Relaxed structures from a DFT study of BCl3 adsorbed on bare C54-TiSi2(001)

They can include metastable forms and reference structures, such as a clean host or a free molecule. Learned potentials proposed many of the starting structures, and made any amorphous part.

A slab (1 B, 3 Cl, 64 Si and 32 Ti atoms), relaxed in r2SCAN+rVV10 with the first 48 atoms held:
100
Lattice="12.5473 0 0 -1.763 12.492 0 0 0 27" pbc="T T F"
Si 4.962 0.254 5
Ti 2.242 0.781 5
Si 12.07 1.307 5
Si 9.447 1.816 5
Ti 6.727 2.342 5
Si 4.008 2.869 5
Si 1.384 3.377 5
Ti 11.212 3.904 5
Si 8.493 4.43 5
Si 5.869 4.939 5
Ti 3.15 5.465 5
Si 0.43 5.992 5
Si 10.354 6.5 5
Ti 7.635 7.027 5
Si 4.915 7.553 5
Si 2.292 8.062 5
Ti -0.428 8.588 5
Si 9.4 9.115 5
Si 6.776 9.623 5
Ti 4.057 10.15 5
Si 1.337 10.676 5
Si -1.286 11.184 5
Ti 8.542 11.711 5
Si 5.822 12.238 5
Ti 0 0 7.127
Si 9.828 0.527 7.127
Si 7.204 1.035 7.127
Ti 4.485 1.562 7.127
Si 1.765 2.088 7.127
Si 11.689 2.596 7.127
Ti 8.97 3.123 7.127
Si 6.25 3.65 7.127
Si 3.627 4.158 7.127
Ti 0.907 4.684 7.127
Si 10.735 5.211 7.127
Si 8.112 5.719 7.127
Ti 5.392 6.246 7.127
Si 2.673 6.773 7.127
Si 0.049 7.281 7.127
Ti 9.877 7.808 7.127
Si 7.157 8.334 7.127
Si 4.534 8.842 7.127
Ti 1.815 9.369 7.127
Si -0.905 9.896 7.127
Si 9.019 10.404 7.127
Ti 6.299 10.931 7.127
Si 3.58 11.457 7.127
Si 0.956 11.965 7.127
Si 8.057 2.063 9.242
Ti 2.679 3.118 9.24
Ti -0.872 6.246 9.247
Ti 8.099 9.369 9.237
Si 3.536 0.573 9.29
Si 0.908 1.067 9.258
Ti 10.758 1.56 9.336
Si 5.415 2.574 9.32
Si -0.045 3.699 9.286
Si 9.877 4.197 9.281
Ti 7.176 4.684 9.346
Si 4.465 5.17 9.275
Si 1.85 5.669 9.286
Si 8.935 6.795 9.302
Si 6.306 7.332 9.29
Ti 3.597 7.814 9.309
Si 0.907 8.303 9.254
Si 10.823 8.789 9.284
Si 5.355 9.926 9.321
Si 2.734 10.425 9.262
Ti 0.026 10.931 9.346
Si 9.875 11.427 9.256
Si 7.24 11.922 9.292
Ti 4.504 12.489 9.253
Si 7.7 3.172 11.32
Si 4.119 6.364 11.339
Si 11.269 0.046 11.381
Ti 8.567 0.752 11.393
Si 5.821 1.228 11.444
Si 3.143 1.908 11.439
Ti 0.375 2.384 11.388
Si 10.247 3.043 11.386
Si 2.253 4.344 11.429
Si -0.433 5.042 11.444
Si 6.683 6.112 11.408
Ti 1.431 6.985 11.391
Si 11.234 7.471 11.447
Si 8.517 8.105 11.381
Si 3.082 9.283 11.377
Si 0.541 9.411 11.377
Ti 10.396 10.101 11.38
Si 7.629 10.61 11.427
Si 4.964 11.264 11.438
Ti 2.208 11.748 11.392
Si -0.505 12.444 11.387
Ti 4.959 3.879 11.515
Ti 9.407 5.509 11.515
Ti 5.802 8.602 11.525
B 6.769 5.905 13.403
Cl 5.645 4.471 13.972
Cl 8.55 5.576 13.986
Cl 6.138 7.562 14.084

A slab (1 B, 3 Cl, 64 Si and 32 Ti atoms), relaxed in rev-vdW-DF2 with the first 48 atoms held:
100
Lattice="12.6175 0 0 -1.7729 12.5619 0 0 0 27.1512" pbc="T T F"
Si 4.99 0.255 5.028
Ti 2.255 0.785 5.028
Si 12.138 1.314 5.028
Si 9.5 1.826 5.028
Ti 6.765 2.355 5.028
Si 4.03 2.885 5.028
Si 1.392 3.396 5.028
Ti 11.275 3.926 5.028
Si 8.541 4.455 5.028
Si 5.902 4.967 5.028
Ti 3.168 5.496 5.028
Si 0.432 6.026 5.028
Si 10.412 6.536 5.028
Ti 7.678 7.066 5.028
Si 4.942 7.595 5.028
Si 2.305 8.107 5.028
Ti -0.43 8.636 5.028
Si 9.453 9.166 5.028
Si 6.814 9.677 5.028
Ti 4.08 10.207 5.028
Si 1.344 10.736 5.028
Si -1.293 11.247 5.028
Ti 8.59 11.777 5.028
Si 5.855 12.306 5.028
Ti 0 0 7.167
Si 9.883 0.53 7.167
Si 7.244 1.041 7.167
Ti 4.51 1.571 7.167
Si 1.775 2.1 7.167
Si 11.755 2.611 7.167
Ti 9.02 3.141 7.167
Si 6.285 3.67 7.167
Si 3.647 4.181 7.167
Ti 0.912 4.71 7.167
Si 10.795 5.24 7.167
Si 8.157 5.751 7.167
Ti 5.422 6.281 7.167
Si 2.688 6.811 7.167
Si 0.049 7.322 7.167
Ti 9.932 7.852 7.167
Si 7.197 8.381 7.167
Si 4.559 8.892 7.167
Ti 1.825 9.421 7.167
Si -0.91 9.951 7.167
Si 9.069 10.462 7.167
Ti 6.334 10.992 7.167
Si 3.6 11.521 7.167
Si 0.961 12.032 7.167
Ti 6.321 -0.001 9.305
Si 3.577 0.54 9.342
Si 0.909 1.09 9.341
Ti 10.809 1.579 9.347
Si 8.109 2.077 9.306
Si 5.453 2.563 9.329
Ti 2.723 3.141 9.3
Si 9.938 4.193 9.316
Si 4.513 5.219 9.308
Si 1.847 5.717 9.334
Ti 11.724 6.279 9.316
Si 8.987 6.852 9.335
Si 6.332 7.345 9.311
Si 0.911 8.366 9.294
Ti 8.114 9.418 9.298
Si 5.385 9.993 9.332
Si 2.737 10.49 9.334
Si 9.913 11.493 9.332
Si 7.276 11.989 9.332
Si -0.031 3.693 9.366
Ti 7.221 4.712 9.389
Ti 3.624 7.848 9.377
Si 10.855 8.88 9.365
Ti 0.022 10.988 9.385
Si 11.33 0.159 11.409
Ti 8.616 0.752 11.442
Si 3.158 1.818 11.427
Si 10.302 3.024 11.449
Si 7.726 3.208 11.443
Ti 5.01 3.883 11.429
Ti 9.431 5.526 11.442
Si 4.125 6.356 11.447
Ti 1.402 7.045 11.441
Ti 5.816 8.668 11.441
Si 0.543 9.491 11.387
Si 5.848 1.262 11.501
Si 2.229 4.435 11.48
Si -0.414 5.002 11.491
Si 6.697 6.204 11.454
Si 11.252 7.561 11.492
Si 8.595 8.173 11.497
Si 3.12 9.31 11.452
Si 7.673 10.684 11.486
Si 5.008 11.314 11.496
Si -0.463 12.395 11.454
Ti 0.427 2.357 11.575
Ti 10.393 10.196 11.564
Ti 2.279 11.807 11.56
B -0.389 12.207 13.454
Cl 11.08 10.789 14.027
Cl 1.398 11.861 14.031
Cl 0.774 1.324 14.121

A slab (1 B, 3 Cl, 64 Si and 32 Ti atoms), relaxed in vdW-DF2 with the first 48 atoms held:
100
Lattice="12.8861 0 0 -1.8106 12.8293 0 0 0 27.729" pbc="T T F"
Si 5.096 0.261 5.135
Ti 2.303 0.802 5.135
Si 12.396 1.342 5.135
Si 9.702 1.865 5.135
Ti 6.909 2.405 5.135
Si 4.116 2.946 5.135
Si 1.421 3.468 5.135
Ti 11.515 4.009 5.135
Si 8.722 4.55 5.135
Si 6.028 5.072 5.135
Ti 3.235 5.613 5.135
Si 0.442 6.154 5.135
Si 10.634 6.676 5.135
Ti 7.841 7.217 5.135
Si 5.048 7.757 5.135
Si 2.354 8.28 5.135
Ti -0.44 8.82 5.135
Si 9.654 9.361 5.135
Si 6.959 9.883 5.135
Ti 4.166 10.424 5.135
Si 1.373 10.964 5.135
Si -1.321 11.486 5.135
Ti 8.773 12.027 5.135
Si 5.979 12.568 5.135
Ti 0 0 7.319
Si 10.093 0.541 7.319
Si 7.399 1.063 7.319
Ti 4.606 1.604 7.319
Si 1.813 2.144 7.319
Si 12.005 2.666 7.319
Ti 9.212 3.207 7.319
Si 6.419 3.749 7.319
Si 3.725 4.27 7.319
Ti 0.931 4.811 7.319
Si 11.025 5.352 7.319
Si 8.331 5.873 7.319
Ti 5.538 6.415 7.319
Si 2.745 6.956 7.319
Si 0.05 7.478 7.319
Ti 10.144 8.019 7.319
Si 7.35 8.559 7.319
Si 4.656 9.081 7.319
Ti 1.864 9.622 7.319
Si -0.929 10.163 7.319
Si 9.262 10.685 7.319
Ti 6.469 11.226 7.319
Si 3.677 11.766 7.319
Si 0.982 12.288 7.319
Si 3.668 0.54 9.529
Si 1.016 1.04 9.499
Ti 11.069 1.616 9.517
Si 5.597 2.57 9.496
Si 0.123 3.729 9.481
Si 10.032 4.327 9.461
Si 4.714 5.295 9.463
Si 1.727 5.905 9.477
Si 9.154 7.044 9.492
Ti 3.676 7.995 9.523
Si 0.853 8.594 9.461
Si 11.077 9.074 9.532
Ti 8.269 9.63 9.508
Si 5.528 10.168 9.459
Si 7.419 12.275 9.465
Ti 4.672 12.814 9.525
Si 8.332 2.148 9.567
Ti 2.796 3.225 9.572
Ti 7.375 4.816 9.59
Ti 11.946 6.406 9.582
Si 6.41 7.474 9.566
Si 2.828 10.647 9.556
Ti 0.018 11.238 9.609
Si 10.083 11.797 9.558
Si 3.293 5.752 11.348
Si 11.436 3.867 11.359
Ti 8.824 0.682 11.616
Ti 0.589 2.385 11.617
Ti 5.215 3.961 11.616
Ti 9.512 5.651 11.618
Ti 1.253 7.246 11.604
Ti 5.942 8.947 11.615
Si 0.734 9.737 11.605
Si 11.616 0.253 11.659
Si 3.48 1.732 11.682
Si 11.193 7.87 11.704
Si 8.611 8.11 11.736
Si 3.203 9.394 11.679
Ti 10.582 10.426 11.743
Ti 2.385 12 11.742
Si 6.106 1.526 11.757
Si 8.165 3.257 11.766
Si 6.553 6.37 11.768
Si -0.66 12.662 11.856
Si 8.018 10.401 12.087
Si 4.93 12.1 12.125
Si 2.673 3.755 12.57
Si -0.808 5.863 12.568
B -0.391 12.322 13.861
Cl 1.483 11.873 14.25
Cl -1.493 10.726 14.268
Cl 0.881 0.913 14.913

A slab (1 B, 3 Cl, 64 Si and 32 Ti atoms), relaxed in optB88-vdW with the first 48 atoms held:
100
Lattice="12.6778 0 0 -1.7814 12.6219 0 0 0 27.2808" pbc="T T F"
Si 5.014 0.257 5.052
Ti 2.265 0.789 5.052
Si 12.195 1.321 5.052
Si 9.545 1.835 5.052
Ti 6.797 2.366 5.052
Si 4.05 2.899 5.052
Si 1.398 3.412 5.052
Ti 11.329 3.945 5.052
Si 8.581 4.476 5.052
Si 5.93 4.99 5.052
Ti 3.183 5.522 5.052
Si 0.434 6.054 5.052
Si 10.462 6.568 5.052
Ti 7.714 7.1 5.052
Si 4.966 7.632 5.052
Si 2.316 8.146 5.052
Ti -0.433 8.677 5.052
Si 9.498 9.21 5.052
Si 6.847 9.723 5.052
Ti 4.099 10.256 5.052
Si 1.351 10.787 5.052
Si -1.299 11.3 5.052
Ti 8.631 11.833 5.052
Si 5.883 12.365 5.052
Ti 0 0 7.201
Si 9.93 0.532 7.201
Si 7.279 1.046 7.201
Ti 4.532 1.578 7.201
Si 1.783 2.11 7.201
Si 11.811 2.623 7.201
Ti 9.063 3.156 7.201
Si 6.315 3.688 7.201
Si 3.665 4.201 7.201
Ti 0.916 4.733 7.201
Si 10.847 5.265 7.201
Si 8.196 5.779 7.201
Ti 5.448 6.311 7.201
Si 2.701 6.843 7.201
Si 0.049 7.357 7.201
Ti 9.98 7.889 7.201
Si 7.231 8.421 7.201
Si 4.581 8.934 7.201
Ti 1.834 9.466 7.201
Si -0.914 9.999 7.201
Si 9.113 10.512 7.201
Ti 6.364 11.045 7.201
Si 3.617 11.576 7.201
Si 0.966 12.089 7.201
Ti 6.351 0 9.333
Si 8.154 2.084 9.346
Ti 2.736 3.154 9.329
Si 4.539 5.238 9.347
Ti 11.779 6.31 9.345
Si 0.919 8.406 9.334
Ti 8.151 9.464 9.326
Si 3.591 0.551 9.389
Si 0.91 1.099 9.38
Ti 10.859 1.59 9.4
Si 5.481 2.562 9.369
Si -0.036 3.723 9.415
Si 9.98 4.219 9.356
Ti 7.255 4.735 9.443
Si 1.858 5.734 9.378
Si 9.027 6.898 9.379
Si 6.356 7.384 9.351
Ti 3.641 7.885 9.432
Si 10.91 8.913 9.412
Si 5.408 10.055 9.377
Si 2.746 10.548 9.374
Ti 0.022 11.039 9.436
Si 9.963 11.54 9.367
Si 7.311 12.032 9.377
Si 11.393 0.129 11.445
Si 0.553 9.514 11.439
Ti 8.682 0.75 11.473
Si 3.161 1.854 11.482
Si 10.335 3.079 11.502
Si 7.769 3.189 11.495
Ti 5.05 3.887 11.459
Si 2.242 4.423 11.538
Ti 9.457 5.565 11.473
Si 4.156 6.344 11.499
Si 6.716 6.269 11.507
Ti 1.424 7.072 11.473
Ti 5.821 8.719 11.472
Si 3.124 9.388 11.499
Si -0.479 12.469 11.506
Si 5.894 1.228 11.569
Ti 0.417 2.372 11.61
Si -0.422 5.062 11.551
Si 11.313 7.566 11.55
Si 8.621 8.254 11.563
Ti 10.451 10.239 11.604
Si 7.715 10.686 11.555
Si 5.023 11.431 11.573
Ti 2.282 11.872 11.603
B -0.397 12.28 13.505
Cl -1.531 10.84 14.075
Cl 1.395 11.942 14.084
Cl 0.756 1.325 14.187

The free adsorbate (1 B and 3 Cl atoms), relaxed in optB88-vdW:
4
pbc="F F F"
B 0 0 0
Cl -1.661 -0.537 -0.056
Cl 0.902 -0.107 1.492
Cl 0.76 0.644 -1.435

A slab (64 Si and 32 Ti atoms), relaxed in vdW-DF2 with the first 48 atoms held:
96
Lattice="12.8861 0 0 -1.8106 12.8293 0 0 0 27.729" pbc="T T F"
Si 5.096 0.261 5.135
Ti 2.303 0.802 5.135
Si 12.396 1.342 5.135
Si 9.702 1.865 5.135
Ti 6.909 2.405 5.135
Si 4.116 2.946 5.135
Si 1.421 3.468 5.135
Ti 11.515 4.009 5.135
Si 8.722 4.55 5.135
Si 6.028 5.072 5.135
Ti 3.235 5.613 5.135
Si 0.442 6.154 5.135
Si 10.634 6.676 5.135
Ti 7.841 7.217 5.135
Si 5.048 7.757 5.135
Si 2.354 8.28 5.135
Ti -0.44 8.82 5.135
Si 9.654 9.361 5.135
Si 6.959 9.883 5.135
Ti 4.166 10.424 5.135
Si 1.373 10.964 5.135
Si -1.321 11.486 5.135
Ti 8.773 12.027 5.135
Si 5.979 12.568 5.135
Ti 0 0 7.319
Si 10.093 0.541 7.319
Si 7.399 1.063 7.319
Ti 4.606 1.604 7.319
Si 1.813 2.144 7.319
Si 12.005 2.666 7.319
Ti 9.212 3.207 7.319
Si 6.419 3.749 7.319
Si 3.725 4.27 7.319
Ti 0.931 4.811 7.319
Si 11.025 5.352 7.319
Si 8.331 5.873 7.319
Ti 5.538 6.415 7.319
Si 2.745 6.956 7.319
Si 0.05 7.478 7.319
Ti 10.144 8.019 7.319
Si 7.35 8.559 7.319
Si 4.656 9.081 7.319
Ti 1.864 9.622 7.319
Si -0.929 10.163 7.319
Si 9.262 10.685 7.319
Ti 6.469 11.226 7.319
Si 3.677 11.766 7.319
Si 0.982 12.288 7.319
Si 3.65 0.585 9.517
Si 1.03 1.014 9.494
Ti 11.072 1.62 9.518
Si 5.59 2.587 9.491
Si 0.125 3.71 9.487
Si 10.05 4.319 9.466
Si 4.698 5.305 9.467
Si 1.739 5.912 9.486
Si 9.158 7.035 9.491
Ti 3.679 8.002 9.518
Si 0.837 8.608 9.493
Si 11.099 9.037 9.515
Ti 8.277 9.629 9.534
Si 5.539 10.162 9.456
Si 2.82 10.648 9.529
Si 10.119 11.803 9.528
Si 7.398 12.288 9.459
Ti 4.662 12.822 9.536
Si 8.341 2.154 9.567
Ti 2.793 3.222 9.598
Ti 7.374 4.812 9.588
Ti 11.957 6.399 9.597
Si 6.409 7.47 9.567
Ti 0.026 11.226 9.568
Si 11.455 3.855 11.386
Si 3.293 5.767 11.387
Ti 8.773 0.672 11.612
Ti 0.604 2.351 11.608
Ti 5.218 3.986 11.616
Ti 9.53 5.637 11.617
Ti 1.26 7.271 11.607
Ti 5.975 8.956 11.612
Ti 10.597 10.425 11.609
Ti 2.346 12.024 11.612
Si 11.476 0.174 11.683
Si 6.145 1.566 11.74
Si 8.604 8.057 11.74
Si 3.265 9.441 11.684
Si 0.821 9.806 11.724
Si -0.776 12.646 11.727
Si 3.594 1.749 11.756
Si 8.191 3.267 11.769
Si 6.551 6.36 11.77
Si 11.155 7.87 11.753
Si 8.075 10.344 12.155
Si 4.867 12.111 12.159
Si 2.648 3.737 12.555
Si -0.786 5.883 12.555
